Relaxed surfaces of Re3GeAs6 (I4/mmm)

Miller indices refer to the conventional cell with roughly a = 8.7 Å, c = 8.7 Å. A slab's termination, or an adsorbate's site, needn't be the most stable one. Unless it was free, the lattice is the bulk crystal's, which may come from another functional.

A (211) slab (36 As, 6 Ge and 18 Re atoms), relaxed in RPBE:
60
Lattice="7.6714 0 0 0.1988 12.5664 0 0 0 25.332" pbc="T T F"
As 1.738 3.357 7.215
As 3.043 12.42 7.384
Ge 3.96 4.447 8.044
As 3.788 7.861 8.212
As 5.912 1.807 8.37
As 0.627 6.219 8.509
Re 5.683 6.225 8.505
As 5.949 10.538 8.483
Re 3.452 1.971 8.574
Re 3.503 10.356 8.678
As 6.767 4.073 9.546
As 6.847 8.306 9.545
Re 1.724 4.033 9.644
Re 1.778 8.328 9.682
Re 6.896 12.456 9.729
As 4.357 12.456 9.802
Ge 1.178 1.436 9.883
As 1.306 10.874 9.896
As 3.779 3.021 10.861
As 2.51 6.153 10.85
As 5.055 6.158 10.875
As 3.888 9.308 10.943
As 6.321 1.433 11.764
Ge 6.449 10.862 11.779
As 0.796 4.053 12.04
Re 5.972 8.27 12.035
Re 0.915 12.435 12.031
Re 5.883 4.008 12.066
As 0.876 8.236 12.06
As 3.456 12.434 12.17
As 6.838 6.136 13.162
As 1.629 1.951 13.292
Re 4.213 1.996 13.266
Re 1.709 6.136 13.301
As 1.747 10.334 13.272
Re 4.323 10.3 13.297
As 3.775 4.57 13.568
Ge 3.846 7.708 13.553
As 6.406 9.262 14.389
As 6.317 2.983 14.471
As 5.24 12.412 14.457
As 7.785 12.417 14.482
Ge 1.247 4.568 15.449
As 1.318 7.696 15.436
As 5.938 6.114 15.53
Re 3.399 6.114 15.603
Re 0.846 10.242 15.65
Re 0.7 1.97 15.688
As 3.33 1.931 15.786
As 3.448 10.264 15.787
Re 6.792 8.214 16.654
Re 6.644 4.032 16.758
As 4.346 8.032 16.849
Re 4.612 12.345 16.827
As 1.996 12.351 16.823
As 4.184 4.196 16.962
As 6.507 10.709 17.12
Ge 6.136 1.557 17.288
As 7.252 6.15 17.948
As 0.687 2.647 18.117

A (211) slab with H added as an adsorbate (36 As, 6 Ge, 1 H and 18 Re atoms), relaxed in RPBE with the first 42 atoms held:
61
Lattice="7.6714 0 0 0.1988 12.5664 0 0 0 25.332" pbc="T T F"
As 1.738 3.357 5.965
As 3.043 12.42 6.134
Ge 3.96 4.447 6.794
As 3.788 7.861 6.962
As 5.912 1.807 7.12
As 5.949 10.538 7.233
Re 3.452 1.971 7.324
As 0.627 6.219 7.259
Re 5.683 6.225 7.255
Re 3.503 10.356 7.428
As 6.767 4.073 8.296
As 6.847 8.306 8.295
Re 1.724 4.033 8.394
Re 1.778 8.328 8.432
Re 6.896 12.456 8.479
Ge 1.178 1.436 8.633
As 1.306 10.874 8.646
As 4.357 12.456 8.552
As 3.779 3.021 9.611
As 2.51 6.153 9.6
As 5.055 6.158 9.625
As 3.888 9.308 9.693
As 6.321 1.433 10.514
Ge 6.449 10.862 10.529
Re 5.883 4.008 10.816
As 0.796 4.053 10.79
As 0.876 8.236 10.81
Re 5.972 8.27 10.785
Re 0.915 12.435 10.781
As 3.456 12.434 10.92
As 6.838 6.136 11.912
As 1.629 1.951 12.042
Re 4.213 1.996 12.016
As 1.747 10.334 12.022
Re 4.323 10.3 12.047
Re 1.709 6.136 12.051
As 3.775 4.57 12.318
Ge 3.846 7.708 12.303
As 6.406 9.262 13.139
As 6.317 2.983 13.221
As 5.24 12.412 13.207
As 7.785 12.417 13.232
Ge 1.231 4.546 14.217
As 1.308 7.683 14.2
As 5.932 6.104 14.275
Re 0.715 1.955 14.427
Re 3.39 6.093 14.354
Re 0.83 10.235 14.404
As 3.334 1.934 14.515
As 3.423 10.212 14.545
Re 6.774 8.197 15.406
Re 6.628 4.047 15.528
As 1.959 12.331 15.533
As 4.326 8 15.613
Re 4.542 12.309 15.621
As 4.13 4.164 15.744
Ge 6.23 1.522 15.829
As 6.489 10.681 15.904
As 0.816 2.906 16.787
As 7.173 6.173 16.764
H 4.162 0.758 16.957

A (211) slab with H added as an adsorbate (36 As, 6 Ge, 1 H and 18 Re atoms), relaxed in RPBE with the first 42 atoms held:
61
Lattice="7.6714 0 0 0.1988 12.5664 0 0 0 25.332" pbc="T T F"
As 1.738 3.357 5.965
As 3.043 12.42 6.134
Ge 3.96 4.447 6.794
As 3.788 7.861 6.962
As 5.912 1.807 7.12
As 5.949 10.538 7.233
Re 3.452 1.971 7.324
As 0.627 6.219 7.259
Re 5.683 6.225 7.255
Re 3.503 10.356 7.428
As 6.767 4.073 8.296
As 6.847 8.306 8.295
Re 1.724 4.033 8.394
Re 1.778 8.328 8.432
Re 6.896 12.456 8.479
Ge 1.178 1.436 8.633
As 1.306 10.874 8.646
As 4.357 12.456 8.552
As 3.779 3.021 9.611
As 2.51 6.153 9.6
As 5.055 6.158 9.625
As 3.888 9.308 9.693
As 6.321 1.433 10.514
Ge 6.449 10.862 10.529
Re 5.883 4.008 10.816
As 0.796 4.053 10.79
As 0.876 8.236 10.81
Re 5.972 8.27 10.785
Re 0.915 12.435 10.781
As 3.456 12.434 10.92
As 6.838 6.136 11.912
As 1.629 1.951 12.042
Re 4.213 1.996 12.016
As 1.747 10.334 12.022
Re 4.323 10.3 12.047
Re 1.709 6.136 12.051
As 3.775 4.57 12.318
Ge 3.846 7.708 12.303
As 6.406 9.262 13.139
As 6.317 2.983 13.221
As 5.24 12.412 13.207
As 7.785 12.417 13.232
Ge 1.255 4.559 14.184
As 1.31 7.683 14.185
Re 3.404 6.113 14.344
As 5.94 6.102 14.285
Re 0.715 1.97 14.44
Re 0.838 10.236 14.397
As 3.334 1.929 14.536
As 3.436 10.269 14.533
Re 6.782 8.209 15.406
Re 6.695 4.023 15.508
As 4.339 8.033 15.583
Re 4.597 12.334 15.574
As 1.951 12.355 15.568
As 4.248 4.194 15.655
Ge 6.183 1.521 15.935
As 6.486 10.699 15.867
As 7.276 6.153 16.683
As 0.747 2.699 16.983
H 7.543 1.534 17.648
